Relaxed structures: amorphous Fe68P17Ga15

A learned potential made each cell by melting and quenching, and DFT then relaxed it at 0 K.

A cell of the glass, with its volume free (68 Fe, 15 Ga and 17 P atoms), relaxed in r2SCAN:
100
Lattice="10.6878 0 0 0 10.6878 0 0 0 10.6878" pbc="T T T"
Fe 5.847 3.271 0.048
Fe 8.709 3.635 0.035
Ga 10.557 10.125 0.03
Fe 6.169 9.868 0.068
Fe 1.907 3.303 0.379
Fe 5.081 5.73 0.67
Fe 3.843 1.751 0.788
Fe 8.74 6.278 0.861
P 6.026 1.193 0.977
Fe 8.538 9.038 1.01
Fe 1.678 0.802 1.18
P 3.908 3.948 1.302
P 7.095 4.749 1.278
Fe 0.086 7.754 1.293
Fe 2.361 8.79 1.281
Fe 2.362 5.768 1.489
Ga 9.293 0.765 1.624
Ga 10.515 2.979 1.659
Fe 7.556 2.585 2.025
P 6.58 8.61 2.011
Fe 4.669 10.057 1.995
Fe 0.006 5.396 2.284
Ga 4.072 7.397 2.348
Fe 6.551 6.447 2.581
Fe 5.155 2.507 2.745
Fe 7.093 0.001 2.786
Fe 2.205 3.136 2.835
P 1.079 9.709 2.793
Ga 8.965 7.212 3.098
Ga 3.246 0.978 3.186
Fe 8.488 4.553 3.18
Fe 4.204 4.993 3.185
Fe 9.646 9.551 3.153
Fe 0.717 1.121 3.538
Fe 0.888 7.549 3.714
Fe 3.144 9.254 3.83
Fe 8.941 1.485 3.878
Ga 1.901 5.259 4.045
Fe 5.564 8.549 4.041
Ga 10.55 3.339 4.137
P 6.875 2.115 4.232
Fe 6.355 4.223 4.437
P 5.444 6.244 4.509
Fe 5.303 0.305 4.557
Fe 10.069 5.65 4.767
Ga 3.985 3.179 4.913
Fe 3.421 6.957 4.986
Fe 7.646 6.332 5.111
P 9.077 10.277 5.108
Fe 0.603 9.718 5.238
Fe 9.445 8.014 5.394
Fe 2.847 0.484 5.544
Fe 1.664 2.983 5.741
Fe 10.436 1.312 5.855
Fe 8.652 3.339 5.869
Fe 7.489 0.874 5.982
Fe 1.186 6.661 6.009
P 2.374 8.69 5.965
Ga 6.964 8.811 6.082
Fe 4.495 9.117 6.115
Fe 5.947 2.644 6.524
P 0.24 4.5 6.708
Fe 5.314 6.815 6.729
Ga 3.05 5.105 6.937
P 5.136 0.444 6.953
Ga 7.081 4.862 7.008
Fe 9.381 6.219 7.087
Fe 3.619 2.326 7.231
P 1.547 1.306 7.253
Fe 8.928 9.661 7.336
Ga 0.326 8.371 7.475
Fe 3.084 10.231 7.847
Ga 9.052 1.52 7.937
Fe 3.066 7.55 8.02
Fe 7.416 7.249 8.055
Fe 6.957 0.214 8.254
Fe 9.5 3.925 8.401
Fe 4.989 4.322 8.354
Fe 0.864 6.025 8.423
Fe 0.227 10.669 8.403
Fe 1.404 3.496 8.538
Fe 5.349 9.01 8.472
Fe 7.151 2.899 8.608
P 5.186 6.549 9.036
Fe 5.092 1.376 9.139
Fe 2.126 1.206 9.439
P 9.247 5.94 9.419
P 7.829 9.172 9.417
P 3.551 3.024 9.487
Fe 7.098 5.271 9.54
Fe 1.629 8.984 9.543
Fe 9.813 8.106 9.558
Fe 3.055 5.311 9.664
Fe 10.448 2.05 10.005
Fe 7.875 1.263 10.332
Ga 3.697 10.177 10.305
P 1.659 6.96 10.392
Fe 3.918 7.724 10.469
Fe 0.28 4.929 10.571
Fe 6.681 7.467 10.644

A cell of the glass, with its volume free (68 Fe, 15 Ga and 17 P atoms), relaxed in r2SCAN:
100
Lattice="10.7067 0 0 0 10.7067 0 0 0 10.7067" pbc="T T T"
Fe 9.437 5.277 -0.001
Fe 5.419 10.208 0.213
Ga 5.013 1.948 0.421
Ga 2.725 9.663 0.4
Ga 1.461 4.857 0.456
Fe 2.653 2.671 0.941
Fe 7.969 10.165 0.913
Fe 0.469 7.175 1.022
P 8.777 3.325 1.135
Fe 0.001 9.55 1.228
Fe 6.891 8.047 1.383
P 2.992 7.047 1.538
Fe 7.21 1.67 1.572
P 9.001 7.028 1.607
Fe 9.684 1.218 1.743
Fe 5.92 3.848 1.808
Fe 5.226 6.266 1.84
Fe 4.421 8.767 2.033
Ga 1.39 0.796 2.117
Fe 7.796 5.205 2.074
Fe 0.299 3.524 2.172
Fe 3.375 4.729 2.352
Ga 3.941 0.504 2.696
Fe 6.335 10.192 2.741
Fe 2.018 8.784 2.779
P 8.693 9.534 2.988
Ga 1.258 5.862 3.116
Fe 2.355 2.692 3.353
Fe 8.384 3.105 3.42
Fe 10.449 7.865 3.361
P 5.91 7.775 3.464
Fe 6.026 1.665 3.664
P 4.595 3.383 3.675
Fe 8.09 7.439 3.675
Fe 10.691 10.255 3.681
Fe 10.691 1.986 3.936
Fe 6.006 5.298 3.986
Fe 3.742 6.945 3.968
Fe 8.401 0.765 4.207
Ga 9.189 5.311 4.228
Fe 4.541 9.466 4.466
Fe 2.057 0.237 4.551
Fe 0.579 4.21 4.793
Fe 3.045 4.752 4.851
P 2.384 8.777 4.934
Fe 7.173 9.44 4.944
Fe 3.876 1.662 5.106
Fe 1.04 6.975 5.32
P 7.336 2.372 5.46
Fe 9.509 9.082 5.472
P 1.687 2.251 5.55
Fe 6.182 7.331 5.581
Fe 5.964 0.56 5.94
Fe 9.383 3.02 5.905
Fe 5.389 3.29 5.878
Fe 10.608 0.647 5.972
P 8.328 7.015 5.971
Ga 4.86 5.562 6.289
Fe 7.434 4.723 6.426
Fe 3.582 7.657 6.448
P 5.463 9.082 6.611
P 1.666 5.178 6.713
Fe 10 5.434 6.668
Fe 1.184 9.288 6.724
Fe 3.528 10.32 6.708
Fe 8.147 0.551 6.862
Fe 3.19 3.518 7.013
Fe 0.647 3.117 7.325
P 4.627 1.596 7.412
Fe 9.909 7.746 7.522
Fe 7.624 8.79 7.512
P 9.808 9.94 7.705
Fe 6.975 2.581 7.752
Fe 1.535 7.093 7.796
Ga 1.576 0.705 7.946
Fe 9.825 1.542 8.24
Fe 5.628 7.193 8.162
Ga 9.068 3.834 8.426
P 6.224 4.914 8.497
Fe 3.633 5.782 8.451
Fe 5.787 10.367 8.45
Fe 8.286 6.252 8.602
Ga 3.339 8.763 8.65
Fe 0.581 5.017 8.819
Fe 4.745 3.226 8.915
Ga 2.257 2.995 9.264
Fe 3.643 0.677 9.388
Fe 0.776 9.236 9.352
P 10.684 7.029 9.525
Ga 7.349 1.152 9.732
P 6.818 8.618 9.78
Fe 2.277 6.989 10.079
Ga 9.683 0.137 10.159
Fe 10.592 2.916 10.341
Fe 7.073 3.642 10.268
Fe 8.973 8.163 10.319
Fe 1.274 0.875 10.409
Fe 6.765 6.133 10.544
Fe 4.696 7.662 10.474
Ga 4.274 4.872 10.703

A cell of the glass, with its volume free (68 Fe, 15 Ga and 17 P atoms), relaxed in r2SCAN:
100
Lattice="10.7592 0 0 0 10.7592 0 0 0 10.7592" pbc="T T T"
Ga 2.074 2.975 0.022
Fe 4.859 6.18 0.029
P 3.86 9.968 0.002
Fe 1.472 10.097 0.047
Fe 9.604 0.014 0.199
Fe 6.971 0.918 0.529
Fe 2.168 5.373 0.516
Ga 8.746 4.582 0.655
Fe 6.15 3.478 0.82
Fe 5.786 9.143 0.94
Fe 0.222 1.846 1.225
P 3.324 7.101 1.232
P 7.925 9.798 1.303
Fe 1.073 7.77 1.472
Fe 6.86 5.83 1.629
Ga 9.296 7.221 1.554
Ga 2.513 1.043 1.679
Fe 4.922 0.539 1.848
Fe 0.167 5.304 1.767
Ga 4.16 4.567 1.89
Fe 3.264 9.119 2.042
Fe 8.849 1.042 2.32
Fe 0.739 10.248 2.371
P 6.633 2.004 2.473
Fe 1.797 3.75 2.527
Fe 5.047 7.129 2.649
Fe 7.282 8.059 2.827
Fe 9.319 9.402 2.986
Ga 10.083 3.125 3.146
P 5.252 9.405 3.177
Fe 8.802 5.426 3.298
Fe 2.49 6.35 3.263
Fe 6.136 4.212 3.384
Ga 3.785 2.234 3.488
Fe 10.609 7.406 3.595
P 1.742 8.645 3.755
Fe 3.353 10.579 4.009
Fe 5.681 0.692 4.309
Fe 7.821 2.38 4.325
P 8.212 0.005 4.412
P 1.343 0.697 4.417
Ga 0.627 5.223 4.411
Fe 6.858 6.434 4.471
Fe 3.388 4.291 4.553
P 4.671 6.112 4.632
Fe 3.779 8.244 4.739
Fe 10.015 1.245 4.927
Fe 1.282 2.915 4.876
Fe 6.638 9.205 4.958
P 7.671 4.493 5.176
Ga 5.453 2.89 5.53
Fe 9.454 6.367 5.516
Ga 10.042 9.046 5.461
Fe 9.659 3.759 5.66
Fe 1.217 7.463 5.768
Fe 3.138 1.528 5.999
Fe 2.044 9.816 5.969
P 7.668 7.541 6.242
Fe 7.146 0.814 6.273
Fe 3.087 5.988 6.304
Ga 4.733 10.066 6.399
Fe 5.359 7.617 6.517
P 2.498 3.776 6.678
Fe 6.208 5.335 6.744
Fe 0.482 5.153 7.045
Fe 10.198 0.076 7.077
P 9.237 2.05 7.06
Fe 0.603 2.699 7.232
Fe 7.315 3.23 7.262
Fe 3.238 8.257 7.426
Fe 5.137 1.458 7.549
Fe 7.416 9.415 7.49
P 1.546 0.623 7.55
Fe 4.627 3.738 7.703
Fe 9.614 7.749 7.77
Ga 8.915 5.206 7.969
P 1.469 6.932 7.995
Fe 0.969 9.188 8.278
Ga 4.437 6.138 8.429
Fe 6.942 7.129 8.355
Fe 3.353 10.447 8.547
Fe 8.14 0.888 8.634
Fe 2.756 2.291 8.55
Fe 2.218 4.73 8.788
P 9.551 9.876 8.871
Ga 5.941 10.707 9.225
Fe 5.018 8.439 9.269
Fe 6.366 2.484 9.379
Fe 6.705 4.899 9.362
Fe 0.44 1.28 9.558
Fe 0.019 3.877 9.633
Fe 0.326 6.307 9.858
Fe 7.716 9.184 9.888
Fe 8.73 6.641 9.995
Fe 2.498 7.932 10.006
Fe 4.268 3.975 10.111
Fe 4.249 1.519 10.386
Ga 8.862 2.308 10.524
Fe 10.392 8.531 10.476
P 6.714 7.311 10.636

A cell of the glass, with its volume free (68 Fe, 15 Ga and 17 P atoms), relaxed in r2SCAN:
100
Lattice="10.7472 0 0 0 10.7472 0 0 0 10.7472" pbc="T T T"
Fe 0.727 0.457 0.06
Ga 1.253 7.806 0.258
Fe 3.38 3.827 0.393
Fe 5.874 9.002 0.386
Fe 3.8 10.475 0.597
P 2.594 1.673 0.749
Fe 8.99 0.554 0.823
Ga 9.844 3.161 0.834
Ga 6.435 0.485 1.192
Fe 3.675 7.857 1.185
Ga 6.114 3.546 1.29
Fe 2.286 5.751 1.464
P 7.504 6.672 1.561
Fe 8.091 9.097 1.611
Fe 9.715 7.232 1.668
Fe 1.507 3.372 1.927
Fe 10.7 9.647 1.921
Fe 4.4 1.863 2.224
P 2.366 9.375 2.241
P 0.157 5.403 2.255
Fe 5.793 7.805 2.44
Fe 10.598 1.381 2.502
Fe 8.428 4.852 2.459
Ga 8.179 2.315 2.611
Fe 2.112 0.722 2.817
Ga 3.868 4.201 2.782
Fe 1.159 7.55 2.771
Fe 4.779 9.89 2.813
Fe 8.78 0.033 3.303
Ga 3.665 6.927 3.435
Fe 10.345 3.584 3.463
Fe 6.355 1.032 3.742
Fe 6.281 3.503 3.863
Ga 6.488 5.925 3.906
Fe 9.394 8.434 3.88
Fe 1.802 5.298 4.042
P 3.951 0.847 4.149
Ga 7.032 9.346 4.071
Fe 0.683 9.944 4.25
Fe 2.291 2.849 4.393
Fe 10.184 6.196 4.366
Fe 3.147 9.281 4.643
P 0.332 1.601 4.699
Ga 8.543 4.551 4.943
Fe 4.36 5.03 4.939
P 1.215 7.664 4.922
Fe 8.852 2.095 5.048
Fe 5.298 8.058 5.035
Fe 4.522 2.577 5.455
Fe 2.278 0.634 5.618
Fe 5.344 10.633 5.62
Fe 0.256 3.865 5.698
Ga 9.312 10.497 5.744
P 6.702 1.85 5.82
Fe 7.694 7.213 5.8
P 2.516 4.44 6.122
Fe 3.318 6.949 6.064
Fe 10.1 8.171 6.227
Fe 6.6 4.135 6.301
P 5.571 6.31 6.541
Fe 1.027 6.199 6.606
Fe 1.569 9.019 6.66
Fe 9.373 5.779 6.88
Ga 7.139 9.732 7.066
Fe 10.301 1.952 7.268
Fe 2.146 2.493 7.301
Ga 4.001 9.515 7.258
Fe 4.404 4.38 7.37
P 1.307 0.364 7.656
Fe 7.866 1.324 7.691
Fe 5.482 2.086 7.93
Fe 10.027 10.042 8.038
Ga 0.329 4.303 8.052
Fe 8.633 7.977 8.086
P 2.377 7.412 8.173
Fe 7 5.905 8.252
P 7.177 3.629 8.484
Fe 4.405 6.578 8.477
Fe 0.163 7.264 8.703
Ga 6.221 8.205 8.826
P 3.588 2.953 8.949
Fe 2.456 5.076 8.92
Fe 1.571 9.394 9.12
Fe 5.5 10.696 9.142
Fe 2.999 0.656 9.205
Fe 9.288 3.274 9.22
P 9.214 5.792 9.173
P 9.473 1.009 9.413
Fe 5.398 4.288 9.746
Fe 3.893 8.655 9.692
Fe 7.793 10.061 9.737
Fe 1.237 2.885 9.86
Fe 7.318 2.042 10.111
Fe 8.126 7.514 10.305
Fe 9.965 9.151 10.344
Fe 4.863 1.877 10.518
Fe 0.472 5.156 10.576
P 3.807 6.003 10.585
Fe 7.82 4.787 10.714
Fe 5.879 6.61 10.705
